Relaxed structures: Fd-3m Ti2C(110) on Im-3m W(110)

1 cell of Ti2C(110) on 8 of W(110), with [1-10] along [001]; the film is strained by +3.8% and +3.8% in the plane and −1.8% along its normal. The learned potential PET-MAD placed the film on the substrate, for up to three pairs of terminations. DFT then relaxed up to 6 Å on each side of the interface, with the rest of the substrate held and the rest of the film rigid, and the same atoms of each slab alone.

The interface (16 C, 32 Ti and 48 W atoms), relaxed in r2SCAN+rVV10:
96
Lattice="3.6475 5.1584 0 -7.295 5.1584 0 0 0 38.4" pbc="T T F"
W -1.823 1.292 7.248
W 0.913 1.292 7.248
W -5.47 3.871 7.248
W -2.735 3.872 7.248
W 0.001 3.871 7.248
W 2.737 3.871 7.248
W -3.647 6.451 7.248
W -0.911 6.451 7.248
W 0.001 0.001 9.399
W -3.646 2.58 9.399
W -0.911 2.58 9.399
W 1.825 2.581 9.399
W -4.558 5.16 9.399
W -1.823 5.16 9.399
W 0.913 5.16 9.399
W -2.734 7.739 9.399
W -1.824 1.29 11.627
W 0.912 1.29 11.627
W -5.471 3.869 11.627
W -2.736 3.869 11.627
W 0 3.869 11.627
W 2.736 3.869 11.627
W -3.647 6.448 11.627
W -0.912 6.448 11.627
W 1.818 2.584 13.838
W 3.641 5.162 13.838
W -3.646 2.58 13.877
W -0.922 2.586 13.879
W -4.556 5.155 13.866
W -1.825 5.156 13.877
W 0.896 5.169 13.877
W -2.729 7.733 13.87
W 0.908 1.292 16.034
W 2.727 3.875 16.038
W -1.861 1.322 16.121
W -5.44 3.851 16.09
W -2.738 3.87 16.145
W -0.043 3.893 16.121
W -3.62 6.424 16.09
W -0.92 6.453 16.162
W -0.004 0.013 18.094
W 1.81 2.578 18.094
W -4.507 5.121 18.339
W -2.752 7.749 18.305
W -0.957 2.61 18.409
W 0.899 5.167 18.371
W -1.82 5.194 18.515
W -0.033 7.721 18.516
C -1.484 6.852 19.913
Ti 2.735 3.868 20.049
Ti -6.27 6.367 20.07
Ti -3.497 6.528 20.835
Ti -1.85 8.858 20.835
Ti -1.644 1.295 20.867
Ti 0.054 3.696 20.866
C -5.411 7.7 21.387
C -3.593 10.27 21.387
C -0.939 2.598 22.401
Ti -0.952 6.477 22.402
Ti -2.654 3.812 22.469
C -2.671 7.691 22.459
Ti 0.801 1.366 22.687
Ti -4.377 8.896 22.683
Ti -1.856 1.428 23.93
Ti -0.139 3.855 23.926
C -1.784 5.139 23.912
Ti -3.443 6.412 23.935
C 0.033 7.71 23.912
Ti -1.721 8.847 23.93
C -0.881 2.563 25.434
Ti -2.644 3.809 25.373
Ti -0.941 6.474 25.372
C -2.703 7.72 25.435
Ti 0.882 1.313 25.497
Ti -4.466 8.967 25.494
Ti -1.646 1.291 26.928
Ti 0.066 3.711 26.927
C -7.263 5.14 26.925
Ti -3.648 6.575 26.925
C -5.437 7.721 26.925
Ti -1.937 8.993 26.922
Ti 0.891 1.309 28.339
C -0.863 2.553 28.422
Ti -2.639 3.811 28.369
Ti -0.938 6.478 28.352
C -2.721 7.737 28.425
Ti -4.473 8.974 28.359
C -3.592 2.546 29.794
C -1.767 5.128 29.791
Ti -3.427 6.391 29.823
Ti -1.685 8.853 29.819
Ti -1.797 1.443 29.927
Ti -0.128 3.801 29.927
Ti -0.933 6.47 31.127
Ti -2.667 3.828 31.198
C -1.101 2.719 31.283

The strained slab of Fd-3m Ti2C(110) alone (16 C and 32 Ti atoms), relaxed in r2SCAN+rVV10:
48
Lattice="3.6475 5.1584 0 -7.295 5.1584 0 0 0 25.6" pbc="T T F"
C -3.002 7.905 6.919
Ti 0.853 1.31 7.048
Ti 2.715 3.863 7.013
Ti -1.672 1.29 8.345
Ti 0.031 3.697 8.345
Ti -3.668 6.616 8.281
Ti -2.008 8.963 8.281
C -5.48 7.721 8.381
C -3.654 10.303 8.381
Ti 0.832 1.325 9.812
C -0.943 2.581 9.787
C -2.737 7.718 9.782
Ti -4.527 8.984 9.815
Ti -2.689 3.816 9.888
Ti -0.984 6.478 9.878
Ti -1.866 1.426 11.303
Ti -0.162 3.836 11.302
C -1.838 5.152 11.315
Ti -3.516 6.466 11.3
C -0.018 7.726 11.315
Ti -1.816 8.87 11.299
Ti -2.692 3.818 12.74
Ti -0.99 6.483 12.739
C -0.93 2.573 12.801
C -2.751 7.729 12.802
Ti 0.833 1.323 12.864
Ti -4.515 8.976 12.861
Ti -1.695 1.3 14.295
C 1.809 2.572 14.292
Ti 0.017 3.72 14.293
C 3.631 5.149 14.292
Ti -3.697 6.584 14.292
Ti -1.985 9.003 14.289
Ti 0.842 1.318 15.706
Ti -2.688 3.82 15.736
Ti -0.987 6.487 15.719
Ti -4.521 8.983 15.726
C -0.912 2.562 15.789
C -2.77 7.746 15.792
C -1.816 5.137 17.158
Ti -3.476 6.401 17.189
C 0.007 7.714 17.161
Ti -1.733 8.862 17.185
Ti -1.846 1.452 17.293
Ti -0.177 3.811 17.294
Ti -0.982 6.479 18.494
C -1.15 2.728 18.65
Ti -2.716 3.838 18.565

The interface (16 C, 32 Ti and 48 W atoms), relaxed in r2SCAN+rVV10:
96
Lattice="3.6475 5.1584 0 -7.295 5.1584 0 0 0 38.4" pbc="T T F"
W -1.823 1.292 7.244
W 0.913 1.292 7.244
W -5.47 3.871 7.244
W -2.735 3.872 7.244
W 0.001 3.871 7.244
W 2.737 3.871 7.244
W -3.647 6.451 7.244
W -0.911 6.451 7.244
W 0.001 0.001 9.395
W -3.646 2.58 9.395
W -0.911 2.58 9.395
W 1.825 2.581 9.395
W -4.558 5.16 9.395
W -1.823 5.16 9.395
W 0.913 5.16 9.395
W -2.734 7.739 9.395
W -1.824 1.29 11.623
W 0.912 1.29 11.623
W -5.471 3.869 11.623
W -2.736 3.869 11.623
W 0 3.869 11.623
W 2.736 3.869 11.623
W -3.647 6.448 11.623
W -0.912 6.448 11.623
W -3.648 2.579 13.834
W -1.824 5.159 13.834
W 0 0 13.875
W -0.903 2.573 13.868
W 1.824 2.579 13.875
W -4.569 5.165 13.866
W 0.921 5.152 13.866
W -2.744 7.744 13.868
W -2.739 3.871 16.026
W -0.909 6.446 16.026
W -1.784 1.263 16.111
W 0.911 1.29 16.147
W 0.039 3.84 16.111
W -5.512 3.897 16.111
W 2.736 3.869 16.147
W -3.687 6.477 16.111
W -3.648 2.58 18.07
W -1.824 5.159 18.07
W -0.87 2.55 18.363
W 0.965 5.121 18.36
W -4.613 5.197 18.36
W -2.778 7.768 18.363
W 0 0.001 18.551
W 1.824 2.58 18.551
Ti -2.784 3.904 20.016
Ti -0.864 6.416 20.016
Ti -1.805 1.398 20.826
Ti -0.095 3.817 20.826
Ti -3.553 6.503 20.826
Ti -1.843 8.921 20.826
C -3.648 2.581 21.346
C -1.824 5.16 21.346
Ti 0.869 1.321 22.399
C -0.845 2.534 22.358
C -2.802 7.786 22.358
Ti -4.517 8.998 22.399
Ti -2.59 3.768 22.645
Ti -1.057 6.552 22.645
C 0 0.002 23.878
Ti -1.65 1.285 23.891
C 1.824 2.581 23.878
Ti 0.064 3.709 23.891
Ti -3.712 6.612 23.891
Ti -1.998 9.035 23.89
Ti 0.851 1.334 25.333
Ti -4.499 8.986 25.334
C -0.91 2.58 25.395
C -2.737 7.74 25.394
Ti -2.674 3.827 25.455
Ti -0.973 6.49 25.457
Ti -1.856 1.435 26.884
C -3.647 2.581 26.883
Ti -0.143 3.853 26.884
C -1.823 5.161 26.884
Ti -3.504 6.468 26.884
Ti -1.791 8.89 26.882
Ti 0.872 1.321 28.328
Ti -2.686 3.836 28.307
Ti -0.965 6.486 28.304
Ti -4.516 9.002 28.329
C -0.911 2.582 28.376
C -2.734 7.74 28.374
C 0.002 0.002 29.782
C 1.824 2.582 29.78
Ti -1.645 1.335 29.868
Ti 0.019 3.693 29.866
Ti -3.665 6.628 29.863
Ti -1.998 8.982 29.865
Ti 0.884 1.313 31.147
Ti -4.524 9.006 31.149
C -0.668 2.414 31.235
C -2.972 7.902 31.233

The strained slab of Fd-3m Ti2C(110) alone (16 C and 32 Ti atoms), relaxed in r2SCAN+rVV10:
48
Lattice="3.6475 5.1584 0 -7.295 5.1584 0 0 0 25.6" pbc="T T F"
Ti -2.732 3.866 6.997
Ti -0.914 6.448 6.997
Ti -1.905 1.435 8.289
Ti -0.166 3.894 8.289
C -1.824 5.158 8.335
Ti -3.482 6.421 8.289
C -0.001 7.737 8.333
Ti -1.744 8.879 8.29
C -0.884 2.558 9.704
Ti -2.659 3.813 9.75
Ti -0.989 6.502 9.75
C -2.765 7.757 9.704
Ti 0.861 1.324 9.812
Ti -4.51 8.991 9.812
Ti -1.673 1.315 11.228
C 1.823 2.578 11.243
Ti 0.026 3.716 11.227
C 3.647 5.157 11.244
Ti -3.675 6.599 11.228
Ti -1.976 9.001 11.227
Ti 0.85 1.332 12.672
C -0.911 2.578 12.734
C -2.738 7.738 12.733
Ti -4.5 8.983 12.673
Ti -2.675 3.825 12.794
Ti -0.974 6.488 12.797
Ti -1.857 1.433 14.224
C -3.647 2.579 14.222
Ti -0.144 3.851 14.223
C -1.824 5.158 14.223
Ti -3.505 6.465 14.223
Ti -1.791 8.888 14.222
Ti -2.687 3.834 15.647
Ti -0.965 6.483 15.643
Ti 0.872 1.319 15.668
C -0.912 2.579 15.716
C -2.734 7.737 15.713
Ti -4.517 8.999 15.669
C 1.823 2.58 17.119
C -7.294 5.158 17.121
Ti -1.646 1.333 17.207
Ti 0.018 3.69 17.205
Ti -3.666 6.626 17.202
Ti -1.998 8.98 17.205
Ti 0.883 1.31 18.487
Ti -4.525 9.004 18.488
C -0.669 2.412 18.574
C -2.973 7.899 18.573

The interface (16 C, 32 Ti and 48 W atoms), relaxed in r2SCAN+rVV10:
96
Lattice="3.6475 5.1584 0 -7.295 5.1584 0 0 0 38.4" pbc="T T F"
W -1.823 1.292 7.186
W 0.913 1.292 7.186
W -5.47 3.871 7.186
W -2.735 3.872 7.186
W 0.001 3.871 7.186
W 2.737 3.871 7.186
W -3.647 6.451 7.186
W -0.911 6.451 7.186
W 0.001 0.001 9.337
W -3.646 2.58 9.337
W -0.911 2.58 9.337
W 1.825 2.581 9.337
W -4.558 5.16 9.337
W -1.823 5.16 9.337
W 0.913 5.16 9.337
W -2.734 7.739 9.337
W -1.824 1.29 11.565
W 0.912 1.29 11.565
W -5.471 3.869 11.565
W -2.736 3.869 11.565
W 0 3.869 11.565
W 2.736 3.869 11.565
W -3.647 6.448 11.565
W -0.912 6.448 11.565
W -0.006 0.004 13.796
W -3.644 2.577 13.812
W -0.916 2.585 13.792
W -4.558 5.154 13.806
W -1.836 5.167 13.809
W 0.905 5.161 13.792
W -5.458 7.728 13.808
W -2.731 7.737 13.806
W -1.82 1.287 15.998
W -5.473 3.87 16.023
W -0.001 3.869 16.001
W -6.365 6.444 16.017
W -4.549 9.011 16.017
W -2.752 3.893 16.057
W -3.639 6.441 16.094
W -0.94 6.455 16.057
W -0.947 2.556 18.151
W -3.767 2.664 18.221
W -7.159 5.062 18.188
W 0.922 5.199 18.151
W -5.459 7.729 18.266
W -1.75 5.106 18.362
W -4.517 5.187 18.392
W -2.748 7.688 18.392
C -2.541 1.796 19.525
C -4.049 6.732 19.779
Ti 0.361 3.613 20.173
Ti 2.587 5.907 20.257
Ti -2.204 3.311 20.986
Ti -0.21 6.133 20.986
Ti -5.721 6.214 21.025
Ti -4.118 8.48 21.025
C -0.342 2.214 21.53
C 1.446 4.742 21.53
C -3.165 2.238 22.559
Ti -3.155 6.1 22.633
C -4.898 7.331 22.627
Ti -4.888 3.456 22.666
Ti 0.684 3.384 22.846
Ti 2.221 6.166 22.833
Ti -2.364 3.48 24.102
C -4.008 4.775 24.102
Ti -5.668 6.055 24.119
Ti -0.421 6.227 24.103
C -2.19 7.345 24.102
Ti -3.95 8.484 24.118
C -3.105 2.197 25.615
Ti -4.867 3.442 25.555
Ti -3.165 6.107 25.554
C -4.926 7.353 25.616
Ti 0.605 3.442 25.676
Ti 2.306 6.105 25.678
C -0.367 2.196 27.109
Ti -2.156 3.345 27.102
C 1.457 4.776 27.11
Ti -0.223 6.081 27.107
Ti -5.872 6.211 27.11
Ti -4.162 8.628 27.106
Ti -1.339 0.95 28.539
Ti -4.851 3.438 28.539
Ti 0.601 3.449 28.541
Ti -3.172 6.122 28.538
C -3.077 2.182 28.609
C -4.95 7.375 28.613
Ti -2.355 3.528 30.004
C -4.012 4.779 29.972
Ti -5.663 6.031 30.012
Ti -0.459 6.21 30.004
C -2.188 7.356 29.975
Ti -3.915 8.501 30.006
Ti -4.882 3.46 31.321
Ti -3.126 6.085 31.322

The strained slab of Fd-3m Ti2C(110) alone (16 C and 32 Ti atoms), relaxed in r2SCAN+rVV10:
48
Lattice="3.6475 5.1584 0 -7.295 5.1584 0 0 0 25.6" pbc="T T F"
C -2.872 2.031 6.968
C -5.184 7.534 6.968
Ti -1.305 0.923 7.094
Ti 0.544 3.484 7.094
Ti -2.211 3.316 8.348
Ti -0.215 6.139 8.348
Ti -5.844 6.25 8.349
Ti -4.193 8.585 8.348
C -0.38 2.204 8.431
C 1.444 4.783 8.43
Ti -1.333 0.943 9.88
C -3.125 2.21 9.851
Ti 0.572 3.465 9.88
C -4.931 7.356 9.851
Ti -4.882 3.453 9.957
Ti -3.174 6.114 9.957
Ti -2.348 3.466 11.364
C -4.028 4.783 11.38
Ti -5.707 6.1 11.366
Ti -0.402 6.218 11.365
C -2.204 7.363 11.38
Ti -4.005 8.507 11.364
Ti -4.879 3.451 12.807
Ti -3.176 6.116 12.806
C -3.117 2.206 12.868
Ti 0.594 3.451 12.928
Ti 2.294 6.114 12.931
C -4.938 7.362 12.869
C -0.379 2.205 14.361
Ti -2.167 3.354 14.355
C 1.445 4.785 14.362
Ti -0.234 6.09 14.36
Ti -5.884 6.22 14.362
Ti -4.173 8.637 14.358
Ti -1.35 0.959 15.791
Ti -4.862 3.447 15.791
Ti 0.589 3.458 15.793
Ti -3.184 6.131 15.791
C -3.088 2.191 15.861
C -4.961 7.384 15.865
C -4.024 4.788 17.225
C -2.2 7.365 17.227
Ti -2.367 3.537 17.256
Ti -5.675 6.04 17.264
Ti -0.471 6.219 17.256
Ti -3.926 8.51 17.259
Ti -4.893 3.469 18.573
Ti -3.138 6.094 18.574
